Relaxed structures: Y3GeN

In Y3GeN, every Ge atom was replaced by Al, Si or Ti. Each began in the structure of Y3GeN, and the atoms and the lattice relaxed within its symmetry.

Y3GeN (Pm-3m), unstable to distortion according to a learned potential, relaxed in N12 (VASP):
{"group": "Pm-3m", "cell": {"a": 4.652}, "sites": [["Ge", "1a", 0, 0, 0], ["N", "1b", 0.5, 0.5, 0.5], ["Y", "3c", 0, 0.5, 0.5]]}

Y3AlN (Pm-3m), relaxed in PBEsol (GPAW):
{"group": "Pm-3m", "cell": {"a": 4.721}, "sites": [["Al", "1a", 0, 0, 0], ["N", "1b", 0.5, 0.5, 0.5], ["Y", "3c", 0, 0.5, 0.5]]}

Y3AlN (Pm-3m), relaxed in N12 (VASP):
{"group": "Pm-3m", "cell": {"a": 4.725}, "sites": [["Al", "1a", 0, 0, 0], ["N", "1b", 0.5, 0.5, 0.5], ["Y", "3c", 0, 0.5, 0.5]]}

Y3SiN (Pm-3m), unstable to distortion according to a learned potential, relaxed in N12 (VASP):
{"group": "Pm-3m", "cell": {"a": 4.614}, "sites": [["N", "1b", 0.5, 0.5, 0.5], ["Si", "1a", 0, 0, 0], ["Y", "3c", 0, 0.5, 0.5]]}

Y3SiN (Pm-3m), unstable to distortion according to a learned potential, relaxed in r2SCAN (VASP):
{"group": "Pm-3m", "cell": {"a": 4.692}, "sites": [["N", "1b", 0.5, 0.5, 0.5], ["Si", "1a", 0, 0, 0], ["Y", "3c", 0, 0.5, 0.5]]}

Y3SiN (Pm-3m), held on the lattice of Y3GeN, relaxed in PBEsol (GPAW):
{"group": "Pm-3m", "cell": {"a": 4.659}, "sites": [["N", "1b", 0.5, 0.5, 0.5], ["Si", "1a", 0, 0, 0], ["Y", "3c", 0, 0.5, 0.5]]}

Y3SiN (Pm-3m), held on the lattice of Y3GeN, relaxed in N12 (VASP):
{"group": "Pm-3m", "cell": {"a": 4.652}, "sites": [["N", "1b", 0.5, 0.5, 0.5], ["Si", "1a", 0, 0, 0], ["Y", "3c", 0, 0.5, 0.5]]}

Y3SiN (Pm-3m), held on the lattice of Y3GeN, relaxed in r2SCAN (VASP):
{"group": "Pm-3m", "cell": {"a": 4.707}, "sites": [["N", "1b", 0.5, 0.5, 0.5], ["Si", "1a", 0, 0, 0], ["Y", "3c", 0, 0.5, 0.5]]}
